Relaxed structures from a DFT study of the bcc Mo(110) / Zr-terminated CrB-type ZrSi(010) junction

They can include metastable forms and reference structures, such as a clean host or a free molecule. Learned potentials proposed many of the starting structures, and made any amorphous part.

The stack (60 Mo, 30 Si and 30 Zr atoms), relaxed in r2SCAN under constraints:
120
Lattice="7.6276 0 0 0 11.0977 0 0 0 36" pbc="T T F"
Mo 3.814 0 6.5
Mo 6.356 0.925 6.5
Mo 1.271 1.85 6.5
Mo 3.814 2.774 6.5
Mo 6.356 3.699 6.5
Mo 1.271 4.624 6.5
Mo 3.814 5.549 6.5
Mo 6.356 6.474 6.5
Mo 1.271 7.398 6.5
Mo 3.814 8.323 6.5
Mo 6.356 9.248 6.5
Mo 1.271 10.173 6.5
Mo 0 0 8.722
Mo 2.543 0.925 8.722
Mo 5.085 1.85 8.722
Mo 0 2.774 8.722
Mo 2.543 3.699 8.722
Mo 5.085 4.624 8.722
Mo 0 5.549 8.722
Mo 2.543 6.474 8.722
Mo 5.085 7.398 8.722
Mo 0 8.323 8.722
Mo 2.543 9.248 8.722
Mo 5.085 10.173 8.722
Mo 3.813 0.001 10.944
Mo 1.259 1.848 10.937
Mo 3.81 2.773 10.937
Mo 3.817 5.551 10.937
Mo 6.369 6.476 10.936
Mo 3.815 8.323 10.944
Mo 6.362 9.249 10.945
Mo 1.266 10.173 10.945
Mo 6.359 0.932 10.955
Mo 6.364 3.703 10.963
Mo 1.264 4.621 10.963
Mo 1.269 7.392 10.955
Mo 2.528 0.926 13.138
Mo 2.512 3.686 13.13
Mo 5.116 4.637 13.13
Mo 5.1 7.398 13.138
Mo 7.612 0.02 13.172
Mo 5.103 1.857 13.167
Mo 7.604 2.789 13.241
Mo 0.024 5.535 13.241
Mo 2.525 6.466 13.167
Mo 0.016 8.304 13.172
Mo 2.548 9.237 13.156
Mo 5.08 10.184 13.156
Mo 3.824 2.813 15.163
Mo 3.803 5.511 15.163
Mo 3.757 0.066 15.319
Mo 1.265 1.847 15.337
Mo 6.363 6.477 15.337
Mo 3.87 8.258 15.319
Mo 6.322 9.314 15.297
Mo 1.306 10.107 15.297
Mo 6.287 0.909 15.537
Mo 1.341 7.414 15.538
Mo 6.297 3.749 15.595
Mo 1.33 4.575 15.595
Si 1.952 0.443 17.343
Si 5.674 7.88 17.344
Zr 3.837 2.288 17.782
Zr 3.789 6.033 17.782
Zr 0 9.71 17.833
Zr 3.813 9.71 17.821
Zr 0.018 2.349 17.863
Zr 7.608 5.973 17.863
Si 5.75 0.472 18.354
Si 1.916 4.155 18.393
Si 5.711 4.166 18.393
Si 1.876 7.85 18.355
Si 1.913 2.253 19.942
Si 5.714 6.068 19.942
Si 5.736 9.644 19.919
Si 1.89 9.775 19.92
Si 5.732 2.319 19.99
Si 1.895 6.002 19.99
Zr 3.843 0.452 20.62
Zr 3.813 4.161 20.636
Zr 3.783 7.869 20.62
Zr 7.61 0.46 20.653
Zr -0.001 4.161 20.652
Zr 0.016 7.862 20.653
Zr 1.91 2.317 22.734
Zr 5.718 2.308 22.732
Zr 1.909 6.013 22.732
Zr 5.716 6.003 22.734
Zr 1.907 9.698 22.726
Zr 5.72 9.72 22.726
Si 0.007 0.461 23.386
Si 3.806 0.46 23.376
Si -0.001 4.16 23.392
Si 3.813 4.16 23.388
Si 3.82 7.861 23.376
Si 7.619 7.86 23.386
Si 3.813 2.311 24.973
Si 7.627 2.311 24.973
Si 3.813 6.01 24.973
Si 7.627 6.01 24.973
Si 3.813 9.709 24.973
Si 7.627 9.709 24.973
Zr 1.906 0.461 25.635
Zr 5.72 0.461 25.635
Zr 1.906 4.16 25.635
Zr 5.72 4.16 25.635
Zr 1.906 7.86 25.635
Zr 5.72 7.86 25.635
Zr 3.813 2.311 27.724
Zr 7.627 2.311 27.724
Zr 3.813 6.01 27.724
Zr 7.627 6.01 27.724
Zr 3.813 9.709 27.724
Zr 7.627 9.709 27.724
Si 1.906 0.461 28.386
Si 5.72 0.461 28.386
Si 1.906 4.16 28.386
Si 5.72 4.16 28.386
Si 1.906 7.86 28.386
Si 5.72 7.86 28.386

The stack (60 Mo, 30 Si and 30 Zr atoms), relaxed in r2SCAN under constraints:
120
Lattice="7.6276 0 0 0 11.0977 0 0 0 36" pbc="T T F"
Mo 3.814 0 6.5
Mo 6.356 0.925 6.5
Mo 1.271 1.85 6.5
Mo 3.814 2.774 6.5
Mo 6.356 3.699 6.5
Mo 1.271 4.624 6.5
Mo 3.814 5.549 6.5
Mo 6.356 6.474 6.5
Mo 1.271 7.398 6.5
Mo 3.814 8.323 6.5
Mo 6.356 9.248 6.5
Mo 1.271 10.173 6.5
Mo 0 0 8.722
Mo 2.543 0.925 8.722
Mo 5.085 1.85 8.722
Mo 0 2.774 8.722
Mo 2.543 3.699 8.722
Mo 5.085 4.624 8.722
Mo 0 5.549 8.722
Mo 2.543 6.474 8.722
Mo 5.085 7.398 8.722
Mo 0 8.323 8.722
Mo 2.543 9.248 8.722
Mo 5.085 10.173 8.722
Mo 6.357 0.927 10.945
Mo 1.267 1.853 10.946
Mo 3.813 2.769 10.948
Mo 6.358 3.705 10.948
Mo 1.276 4.621 10.947
Mo 3.813 5.547 10.946
Mo 6.362 6.478 10.947
Mo 3.806 8.324 10.938
Mo 6.364 9.247 10.938
Mo 3.808 11.093 10.947
Mo 1.276 7.4 10.951
Mo 1.267 10.171 10.95
Mo 5.1 7.418 13.127
Mo 5.07 10.153 13.125
Mo 2.524 0.911 13.163
Mo 5.059 1.854 13.163
Mo 7.614 2.78 13.174
Mo 2.557 3.694 13.175
Mo 5.112 4.62 13.164
Mo 0.019 5.564 13.163
Mo 2.551 6.485 13.17
Mo 0.034 8.335 13.198
Mo 2.509 9.236 13.2
Mo 7.62 11.087 13.168
Mo 6.27 0.927 15.282
Mo 1.264 1.791 15.304
Mo 1.28 4.683 15.304
Mo 3.902 5.543 15.286
Mo 6.421 6.521 15.302
Mo 3.852 8.265 15.299
Mo 6.322 9.309 15.293
Mo 3.747 11.051 15.3
Mo 3.772 2.828 15.427
Mo 6.405 3.644 15.423
Mo 1.289 7.379 15.613
Mo 1.251 10.192 15.613
Si 1.257 3.235 17.34
Si 4.964 6.965 17.335
Si 5.189 10.596 17.33
Zr 3.144 1.305 17.864
Zr 7.049 1.406 17.885
Zr 3.097 5.063 17.886
Zr 7.002 5.162 17.864
Zr 7.037 8.686 17.896
Zr 3.111 8.879 17.898
Si 5.072 3.233 18.353
Si 1.301 6.932 18.492
Si 1.219 10.633 18.493
Si 5.076 1.315 19.933
Si 5.07 5.151 19.933
Si 5.073 8.783 19.944
Si 1.249 1.463 20.01
Si 1.27 5.004 20.01
Si 1.26 8.782 20.082
Zr 3.214 3.224 20.692
Zr 6.931 3.243 20.691
Zr 3.173 6.935 20.708
Zr 6.993 6.924 20.704
Zr 3.153 10.641 20.706
Zr 6.974 10.63 20.708
Zr 1.255 1.375 22.789
Zr 5.074 1.394 22.776
Zr 1.264 5.093 22.789
Zr 5.072 5.073 22.775
Zr 1.259 8.783 22.8
Zr 5.073 8.783 22.781
Si 3.16 3.233 23.434
Si 6.986 3.235 23.434
Si 3.176 6.932 23.441
Si 6.973 6.932 23.44
Si 3.173 10.634 23.441
Si 6.971 10.633 23.441
Si 3.166 1.384 25.032
Si 6.98 1.384 25.032
Si 3.166 5.083 25.032
Si 6.98 5.083 25.032
Si 3.166 8.783 25.032
Si 6.98 8.783 25.032
Zr 1.259 3.234 25.694
Zr 5.073 3.234 25.694
Zr 1.259 6.933 25.694
Zr 5.073 6.933 25.694
Zr 1.259 10.632 25.694
Zr 5.073 10.632 25.694
Zr 3.166 1.384 27.783
Zr 6.98 1.384 27.783
Zr 3.166 5.083 27.783
Zr 6.98 5.083 27.783
Zr 3.166 8.783 27.783
Zr 6.98 8.783 27.783
Si 1.259 3.234 28.445
Si 5.073 3.234 28.445
Si 1.259 6.933 28.445
Si 5.073 6.933 28.445
Si 1.259 10.632 28.445
Si 5.073 10.632 28.445

The stack (59 Mo, 30 Si and 30 Zr atoms), relaxed in r2SCAN under constraints:
119
Lattice="7.6276 0 0 0 11.0977 0 0 0 36" pbc="T T F"
Mo 3.814 0 6.5
Mo 6.356 0.925 6.5
Mo 1.271 1.85 6.5
Mo 3.814 2.774 6.5
Mo 6.356 3.699 6.5
Mo 1.271 4.624 6.5
Mo 3.814 5.549 6.5
Mo 6.356 6.474 6.5
Mo 1.271 7.398 6.5
Mo 3.814 8.323 6.5
Mo 6.356 9.248 6.5
Mo 1.271 10.173 6.5
Mo 0 0 8.722
Mo 2.543 0.925 8.722
Mo 5.085 1.85 8.722
Mo 0 2.774 8.722
Mo 2.543 3.699 8.722
Mo 5.085 4.624 8.722
Mo 0 5.549 8.722
Mo 2.543 6.474 8.722
Mo 5.085 7.398 8.722
Mo 0 8.323 8.722
Mo 2.543 9.248 8.722
Mo 5.085 10.173 8.722
Mo 3.815 2.77 10.928
Mo 6.37 3.692 10.935
Mo 1.275 4.618 10.949
Mo 3.815 5.546 10.938
Mo 6.356 6.47 10.938
Mo 1.265 7.409 10.94
Mo 3.812 8.331 10.939
Mo 1.252 10.17 10.937
Mo 3.81 11.096 10.946
Mo 6.365 0.928 10.957
Mo 1.273 1.834 10.965
Mo 6.343 9.269 10.971
Mo 5.106 1.826 13.131
Mo 5.093 4.603 13.131
Mo 2.551 6.472 13.144
Mo 5.079 7.409 13.137
Mo 2.532 9.277 13.146
Mo 7.601 0.007 13.229
Mo 2.513 0.892 13.15
Mo 0.033 2.772 13.214
Mo 2.533 3.682 13.16
Mo 0.022 5.543 13.152
Mo 7.597 8.329 13.157
Mo 5.079 10.205 13.221
Mo 3.834 2.552 15.131
Mo 6.355 3.732 15.314
Mo 3.882 5.468 15.278
Mo 6.315 6.525 15.272
Mo 1.34 7.355 15.29
Mo 3.75 8.428 15.267
Mo 1.27 10.113 15.292
Mo 6.319 1.072 15.532
Mo 1.365 1.769 15.523
Mo 1.374 4.64 15.455
Mo 6.222 9.256 15.482
Zr 3.911 10.857 17.138
Si 2.034 8.93 17.434
Si 5.753 5.183 17.455
Zr 3.789 3.402 17.635
Zr 0.045 3.287 17.726
Zr 3.875 7.044 17.663
Zr 0.01 7.116 17.708
Zr 0.033 10.795 17.688
Si 1.89 5.222 18.145
Si 1.973 1.492 18.176
Si 5.721 1.519 18.168
Si 5.728 8.965 18.163
Si 5.763 7.036 19.749
Si 1.921 7.111 19.738
Si 1.964 10.718 19.7
Si 1.917 3.354 19.801
Si 5.739 3.401 19.75
Si 5.725 10.778 19.764
Zr 3.836 1.506 20.402
Zr 0.027 5.214 20.438
Zr 3.821 5.219 20.402
Zr 0.021 8.94 20.431
Zr 3.851 8.909 20.377
Zr 0.02 1.495 20.451
Zr 1.932 3.366 22.526
Zr 5.74 3.358 22.52
Zr 1.93 7.056 22.514
Zr 5.743 7.073 22.517
Zr 1.932 10.768 22.508
Zr 5.74 10.762 22.515
Si 0.023 1.513 23.18
Si 3.836 1.514 23.167
Si 0.016 5.214 23.172
Si 3.842 5.216 23.159
Si 0.028 8.914 23.168
Si 3.83 8.912 23.152
Si 0.023 3.364 24.755
Si 3.837 3.364 24.755
Si 0.023 7.064 24.755
Si 3.837 7.064 24.755
Si 0.023 10.763 24.755
Si 3.837 10.763 24.755
Zr 1.93 1.515 25.418
Zr 5.744 1.515 25.418
Zr 1.93 5.214 25.418
Zr 5.744 5.214 25.418
Zr 1.93 8.913 25.418
Zr 5.744 8.913 25.418
Zr 0.023 3.364 27.506
Zr 3.837 3.364 27.506
Zr 0.023 7.064 27.506
Zr 3.837 7.064 27.506
Zr 0.023 10.763 27.506
Zr 3.837 10.763 27.506
Si 1.93 1.515 28.169
Si 5.744 1.515 28.169
Si 1.93 5.214 28.169
Si 5.744 5.214 28.169
Si 1.93 8.913 28.169
Si 5.744 8.913 28.169

The stack (58 Mo, 30 Si and 30 Zr atoms), relaxed in r2SCAN under constraints:
118
Lattice="7.6276 0 0 0 11.0977 0 0 0 36" pbc="T T F"
Mo 3.814 0 6.5
Mo 6.356 0.925 6.5
Mo 1.271 1.85 6.5
Mo 3.814 2.774 6.5
Mo 6.356 3.699 6.5
Mo 1.271 4.624 6.5
Mo 3.814 5.549 6.5
Mo 6.356 6.474 6.5
Mo 1.271 7.398 6.5
Mo 3.814 8.323 6.5
Mo 6.356 9.248 6.5
Mo 1.271 10.173 6.5
Mo 0 0 8.722
Mo 2.543 0.925 8.722
Mo 5.085 1.85 8.722
Mo 0 2.774 8.722
Mo 2.543 3.699 8.722
Mo 5.085 4.624 8.722
Mo 0 5.549 8.722
Mo 2.543 6.474 8.722
Mo 5.085 7.398 8.722
Mo 0 8.323 8.722
Mo 2.543 9.248 8.722
Mo 5.085 10.173 8.722
Mo 3.815 0.009 10.927
Mo 1.258 1.864 10.942
Mo 3.809 2.785 10.948
Mo 3.819 5.539 10.948
Mo 6.37 6.46 10.942
Mo 3.813 8.315 10.927
Mo 6.361 9.233 10.929
Mo 1.266 10.188 10.929
Mo 6.341 0.946 10.953
Mo 6.354 3.711 10.968
Mo 1.274 4.613 10.968
Mo 1.286 7.377 10.953
Mo 7.598 0.001 13.136
Mo 2.533 0.96 13.124
Mo 5.094 7.364 13.124
Mo 0.03 8.322 13.136
Mo 2.547 9.244 13.107
Mo 5.081 10.177 13.107
Mo 5.07 1.895 13.19
Mo 7.599 2.776 13.194
Mo 2.555 3.701 13.213
Mo 5.073 4.623 13.213
Mo 0.029 5.547 13.194
Mo 2.557 6.429 13.19
Mo 3.758 0.083 15.224
Mo 3.87 8.24 15.224
Mo 1.303 1.785 15.269
Mo 6.325 6.539 15.269
Mo 6.293 9.265 15.25
Mo 1.334 10.156 15.251
Mo 6.223 0.905 15.404
Mo 6.325 3.818 15.445
Mo 1.302 4.506 15.445
Mo 1.404 7.418 15.404
Zr 3.911 2.354 17.118
Zr 3.716 5.969 17.119
Si 1.957 0.516 17.519
Si 5.67 7.808 17.519
Zr 7.599 2.368 17.575
Zr 0.028 5.955 17.575
Zr 0 9.71 17.618
Zr 3.813 9.71 17.556
Si 5.72 0.485 18.025
Si 1.956 4.135 17.982
Si 5.671 4.188 17.982
Si 1.907 7.838 18.025
Si 1.945 2.281 19.554
Si 5.699 2.329 19.611
Si 1.928 5.994 19.611
Si 5.682 6.042 19.554
Si 1.895 9.732 19.627
Si 5.732 9.689 19.626
Zr 3.817 0.462 20.231
Zr 3.814 4.162 20.222
Zr 3.81 7.862 20.231
Zr 0.009 0.487 20.277
Zr 0 4.162 20.291
Zr 7.618 7.836 20.277
Zr 1.91 2.318 22.342
Zr 5.717 6.005 22.342
Zr 5.717 2.315 22.354
Zr 1.91 6.008 22.354
Zr 1.907 9.705 22.367
Zr 5.72 9.716 22.367
Si 0.003 0.465 23.011
Si 3.81 0.463 22.996
Si 0 4.162 23.017
Si 3.814 4.162 23
Si 3.818 7.86 22.996
Si 7.624 7.858 23.011
Si 0 2.312 24.593
Si 3.814 2.312 24.593
Si 0 6.011 24.593
Si 3.814 6.011 24.593
Si 0 9.71 24.593
Si 3.814 9.71 24.593
Zr 1.907 0.462 25.255
Zr 5.72 0.462 25.255
Zr 1.907 4.162 25.255
Zr 5.72 4.162 25.255
Zr 1.907 7.861 25.255
Zr 5.72 7.861 25.255
Zr 0 2.312 27.344
Zr 3.814 2.312 27.344
Zr 0 6.011 27.344
Zr 3.814 6.011 27.344
Zr 0 9.71 27.344
Zr 3.814 9.71 27.344
Si 1.907 0.462 28.006
Si 5.72 0.462 28.006
Si 1.907 4.162 28.006
Si 5.72 4.162 28.006
Si 1.907 7.861 28.006
Si 5.72 7.861 28.006

One of the parted halves (60 Mo atoms), relaxed in r2SCAN with the first 24 atoms held:
60
Lattice="7.6276 0 0 0 11.0977 0 0 0 36" pbc="T T F"
Mo 3.814 0 6.5
Mo 6.356 0.925 6.5
Mo 1.271 1.85 6.5
Mo 3.814 2.774 6.5
Mo 6.356 3.699 6.5
Mo 1.271 4.624 6.5
Mo 3.814 5.549 6.5
Mo 6.356 6.474 6.5
Mo 1.271 7.398 6.5
Mo 3.814 8.323 6.5
Mo 6.356 9.248 6.5
Mo 1.271 10.173 6.5
Mo 0 0 8.722
Mo 2.543 0.925 8.722
Mo 5.085 1.85 8.722
Mo 0 2.774 8.722
Mo 2.543 3.699 8.722
Mo 5.085 4.624 8.722
Mo 0 5.549 8.722
Mo 2.543 6.474 8.722
Mo 5.085 7.398 8.722
Mo 0 8.323 8.722
Mo 2.543 9.248 8.722
Mo 5.085 10.173 8.722
Mo 3.814 0 10.944
Mo 6.356 0.925 10.944
Mo 1.271 1.85 10.944
Mo 3.814 2.775 10.944
Mo 6.356 3.7 10.944
Mo 1.271 4.624 10.944
Mo 3.814 5.549 10.944
Mo 6.356 6.474 10.944
Mo 1.271 7.399 10.944
Mo 3.814 8.323 10.944
Mo 6.356 9.249 10.944
Mo 1.271 10.173 10.944
Mo 0 0 13.181
Mo 2.543 0.925 13.181
Mo 5.085 1.85 13.181
Mo 0 2.774 13.181
Mo 2.543 3.699 13.181
Mo 5.085 4.624 13.181
Mo 0 5.549 13.181
Mo 2.543 6.474 13.181
Mo 5.085 7.398 13.181
Mo 0 8.323 13.181
Mo 2.543 9.248 13.181
Mo 5.085 10.173 13.181
Mo 3.814 0.001 15.286
Mo 6.357 0.926 15.286
Mo 1.271 1.85 15.286
Mo 3.814 2.774 15.286
Mo 6.356 3.699 15.286
Mo 1.271 4.624 15.286
Mo 3.814 5.549 15.286
Mo 6.357 6.474 15.286
Mo 1.271 7.399 15.286
Mo 3.813 8.323 15.286
Mo 6.356 9.248 15.286
Mo 1.272 10.173 15.286

One of the parted halves (30 Si and 30 Zr atoms), relaxed in r2SCAN with the first 24 atoms held:
60
Lattice="7.6276 0 0 0 11.0977 0 0 0 36" pbc="T T F"
Si 3.813 2.311 24.973
Si 7.627 2.311 24.973
Si 3.813 6.01 24.973
Si 7.627 6.01 24.973
Si 3.813 9.709 24.973
Si 7.627 9.709 24.973
Zr 1.906 0.461 25.635
Zr 5.72 0.461 25.635
Zr 1.906 4.16 25.635
Zr 5.72 4.16 25.635
Zr 1.906 7.86 25.635
Zr 5.72 7.86 25.635
Zr 3.813 2.311 27.724
Zr 7.627 2.311 27.724
Zr 3.813 6.01 27.724
Zr 7.627 6.01 27.724
Zr 3.813 9.709 27.724
Zr 7.627 9.709 27.724
Si 1.906 0.461 28.386
Si 5.72 0.461 28.386
Si 1.906 4.16 28.386
Si 5.72 4.16 28.386
Si 1.906 7.86 28.386
Si 5.72 7.86 28.386
Zr 0 2.311 17.938
Zr 3.814 2.31 17.939
Zr 0 6.01 17.938
Zr 3.814 6.01 17.939
Zr 0 9.709 17.939
Zr 3.814 9.709 17.939
Si 1.907 0.461 18.156
Si 5.721 0.461 18.159
Si 1.907 4.16 18.16
Si 5.721 4.16 18.156
Si 1.907 7.859 18.153
Si 5.721 7.859 18.158
Si 1.907 2.311 19.974
Si 5.721 2.311 19.973
Si 1.907 6.01 19.973
Si 5.721 6.01 19.973
Si 1.907 9.709 19.973
Si 5.721 9.709 19.974
Zr 0 0.461 20.618
Zr 3.814 0.461 20.618
Zr 0 4.16 20.619
Zr 3.814 4.16 20.618
Zr 0 7.859 20.618
Zr 3.814 7.86 20.618
Zr 1.907 2.311 22.736
Zr 5.72 2.311 22.736
Zr 1.907 6.01 22.736
Zr 5.72 6.01 22.736
Zr 1.906 9.709 22.736
Zr 5.72 9.709 22.736
Si 0 0.461 23.375
Si 3.813 0.461 23.375
Si 0 4.16 23.375
Si 3.813 4.16 23.375
Si 0 7.86 23.375
Si 3.813 7.86 23.375
